Relaxed structures: F-43m CdTe(110) on I41/amd YVO4(100)

3 cells of CdTe(110) on 2 of YVO4(100), with [001] along [001]; the film is strained by +2.6% and −3.7% in the plane and +1.3% along its normal. The learned potential PET-MAD placed the film on the substrate, for up to three pairs of terminations. DFT then relaxed up to 6 Å on each side of the interface, with the rest of the substrate held and the rest of the film rigid, and the same atoms of each slab alone.

The interface (30 Cd, 96 O, 30 Te, 24 V and 24 Y atoms), relaxed in r2SCAN+rVV10:
204
Lattice="6.2837 0 0 0 14.2078 0 0 0 57.6" pbc="T T F"
O 5.881 0.001 7.144
O 5.119 3.547 7.143
O 5.881 7.105 7.144
O 5.119 10.651 7.143
O 3.581 1.297 8.278
O 1.136 2.249 8.276
V 6.276 3.55 8.329
O 1.136 4.851 8.271
O 3.584 5.801 8.275
V 4.726 7.101 8.331
O 3.581 8.401 8.278
O 1.136 9.353 8.276
V 6.276 10.654 8.329
O 1.136 11.954 8.271
O 3.584 12.904 8.275
V 4.726 14.205 8.331
Y 3.182 3.549 8.468
Y 1.534 7.101 8.467
Y 3.182 10.652 8.468
Y 1.534 14.205 8.467
O 5.217 3.552 9.707
O 5.785 7.098 9.708
O 5.217 10.656 9.707
O 5.785 14.202 9.708
O 2.678 3.553 10.645
O 2.038 7.1 10.646
O 2.678 10.656 10.645
O 2.038 14.204 10.646
Y 6.272 -0.001 11.933
Y 4.727 3.552 11.931
Y 6.272 7.103 11.933
Y 4.727 10.656 11.931
V 3.14 0 11.957
O 4.229 1.308 11.959
O 0.488 2.243 11.96
V 1.575 3.552 11.956
O 0.484 4.859 11.961
O 4.228 5.795 11.964
V 3.14 7.104 11.957
O 4.229 8.412 11.959
O 0.488 9.347 11.96
V 1.575 10.656 11.956
O 0.484 11.963 11.961
O 4.228 12.899 11.964
O 2.048 0 13.261
O 2.665 3.552 13.261
O 2.048 7.104 13.261
O 2.665 10.656 13.261
O 5.807 0 14.186
O 5.189 3.552 14.186
O 5.807 7.104 14.186
O 5.189 10.656 14.186
Y 1.571 0 15.5
V 4.713 0 15.5
O 3.619 1.313 15.5
O 1.094 2.239 15.5
V 0 3.552 15.5
Y 3.142 3.552 15.5
O 1.094 4.865 15.5
O 3.619 5.79 15.5
Y 1.571 7.104 15.5
V 4.713 7.104 15.5
O 3.619 8.417 15.5
O 1.094 9.342 15.5
V 0 10.656 15.5
Y 3.142 10.656 15.5
O 1.094 11.969 15.5
O 3.619 12.894 15.5
O 5.807 0 16.813
O 5.189 3.552 16.813
O 5.807 7.104 16.813
O 5.189 10.656 16.813
O 2.048 0 17.738
O 2.665 3.552 17.738
O 2.048 7.104 17.738
O 2.665 10.656 17.738
Y 0 0 19.052
V 3.142 0 19.052
O 4.236 1.313 19.052
O 0.477 2.239 19.052
V 1.571 3.552 19.052
Y 4.713 3.552 19.052
O 0.477 4.865 19.052
O 4.236 5.79 19.052
Y 0 7.104 19.052
V 3.142 7.104 19.052
O 4.236 8.417 19.052
O 0.477 9.342 19.052
V 1.571 10.656 19.052
Y 4.713 10.656 19.052
O 0.477 11.969 19.052
O 4.236 12.894 19.052
O 2.048 0 20.365
O 2.665 3.552 20.365
O 2.048 7.104 20.365
O 2.665 10.656 20.365
O 5.807 0 21.29
O 5.189 3.552 21.29
O 5.807 7.104 21.29
O 5.189 10.656 21.29
Y 1.579 0 22.599
V 4.723 0 22.606
O 3.632 1.309 22.607
O 1.095 2.239 22.591
V 0 3.546 22.596
Y 3.137 3.557 22.614
O 1.084 4.859 22.6
O 3.619 5.792 22.593
Y 1.565 7.104 22.608
V 4.709 7.104 22.598
O 3.619 8.417 22.593
O 1.084 9.35 22.6
V 0 10.662 22.596
Y 3.137 10.651 22.614
O 1.095 11.969 22.591
O 3.632 12.899 22.607
O 5.826 0.001 23.915
O 5.189 3.537 23.908
O 5.792 7.105 23.911
O 5.189 10.672 23.908
O 2.03 0.002 24.836
O 2.015 7.105 24.818
O 2.666 3.577 24.853
O 2.666 10.634 24.853
Y 0.052 0.002 26.115
V 3.174 0.002 26.112
O 4.287 1.304 26.097
Y 4.717 3.558 26.108
O 4.231 5.784 26.138
Y 0 7.106 26.148
V 3.115 7.105 26.142
O 4.231 8.428 26.137
Y 4.717 10.653 26.107
O 4.286 12.907 26.096
O 0.54 2.231 26.164
V 1.591 3.585 26.192
O 0.425 4.849 26.208
O 0.425 9.363 26.209
V 1.591 10.626 26.192
O 0.54 11.98 26.163
O 2.018 7.106 27.395
O 2.159 0.002 27.467
O 2.704 3.671 27.463
O 2.705 10.542 27.462
Te 5.144 2.308 29.215
Te 5.042 7.11 29.221
Te 5.145 11.913 29.214
Cd 3.57 4.68 29.446
Cd 3.571 9.541 29.447
Cd 3.482 0.006 29.456
Cd 0.283 2.391 31.613
Te 1.824 4.752 31.614
Cd 0.252 7.111 31.574
Te 1.823 9.47 31.614
Cd 0.282 11.831 31.613
Te 1.802 0.007 31.66
Cd 3.436 0.007 33.944
Te 4.988 2.375 33.943
Cd 3.436 4.742 33.944
Te 4.988 7.111 33.943
Cd 3.436 9.478 33.944
Te 4.988 11.847 33.943
Te 1.846 0.007 36.28
Cd 0.294 2.375 36.282
Te 1.846 4.743 36.28
Cd 0.294 7.111 36.282
Te 1.846 9.479 36.28
Cd 0.294 11.846 36.282
Cd 3.436 0.007 38.619
Te 4.988 2.375 38.618
Cd 3.436 4.742 38.619
Te 4.988 7.111 38.618
Cd 3.436 9.478 38.619
Te 4.988 11.847 38.618
Te 1.846 0.007 40.956
Cd 0.294 2.375 40.957
Te 1.846 4.743 40.956
Cd 0.294 7.111 40.957
Te 1.846 9.479 40.956
Cd 0.294 11.846 40.957
Cd 3.436 0.007 43.295
Te 4.988 2.375 43.294
Cd 3.436 4.742 43.295
Te 4.988 7.111 43.294
Cd 3.436 9.478 43.295
Te 4.988 11.847 43.294
Te 1.846 0.007 45.631
Cd 0.294 2.375 45.633
Te 1.846 4.743 45.631
Cd 0.294 7.111 45.633
Te 1.846 9.479 45.631
Cd 0.294 11.846 45.633
Te 4.932 2.388 47.919
Te 4.932 7.124 47.919
Te 4.932 11.86 47.919
Cd 3.365 0.021 48.048
Cd 3.365 4.757 48.048
Cd 3.365 9.493 48.048
Cd 0.765 2.393 49.717
Cd 0.765 7.129 49.717
Cd 0.765 11.865 49.717
Te 2.007 0.024 50.505
Te 2.007 4.76 50.505
Te 2.007 9.495 50.505

The strained slab of F-43m CdTe(110) alone (30 Cd and 30 Te atoms), relaxed in r2SCAN+rVV10:
60
Lattice="6.2837 0 0 0 14.2078 0 0 0 34.56" pbc="T T F"
Te 5.176 2.385 6.563
Te 5.177 7.121 6.564
Te 5.177 11.856 6.564
Cd 3.933 0.018 7.352
Cd 3.933 4.754 7.351
Cd 3.933 9.49 7.351
Cd 0.251 2.382 9.02
Cd 0.252 7.117 9.02
Cd 0.251 11.854 9.02
Te 1.818 0.013 9.15
Te 1.818 4.748 9.15
Te 1.816 9.485 9.149
Cd 3.462 0 11.436
Te 5.014 2.368 11.435
Cd 3.462 4.736 11.436
Te 5.014 7.104 11.435
Cd 3.462 9.472 11.436
Te 5.014 11.84 11.435
Te 1.872 0 13.772
Cd 0.32 2.368 13.774
Te 1.872 4.736 13.772
Cd 0.32 7.104 13.774
Te 1.872 9.472 13.772
Cd 0.32 11.839 13.774
Cd 3.462 0 16.111
Te 5.014 2.368 16.11
Cd 3.462 4.736 16.111
Te 5.014 7.104 16.11
Cd 3.462 9.472 16.111
Te 5.014 11.84 16.11
Te 1.872 0 18.448
Cd 0.32 2.368 18.449
Te 1.872 4.736 18.448
Cd 0.32 7.104 18.449
Te 1.872 9.472 18.448
Cd 0.32 11.839 18.449
Cd 3.462 0 20.787
Te 5.014 2.368 20.785
Cd 3.462 4.736 20.787
Te 5.014 7.104 20.785
Cd 3.462 9.472 20.787
Te 5.014 11.84 20.785
Te 1.872 0 23.123
Cd 0.32 2.368 23.124
Te 1.872 4.736 23.123
Cd 0.32 7.104 23.124
Te 1.872 9.472 23.123
Cd 0.32 11.839 23.124
Te 4.958 2.381 25.411
Te 4.958 7.117 25.411
Te 4.958 11.853 25.411
Cd 3.391 0.014 25.54
Cd 3.391 4.75 25.54
Cd 3.391 9.486 25.54
Cd 0.791 2.386 27.209
Cd 0.791 7.122 27.209
Cd 0.791 11.858 27.209
Te 2.033 0.017 27.997
Te 2.033 4.753 27.997
Te 2.033 9.489 27.997
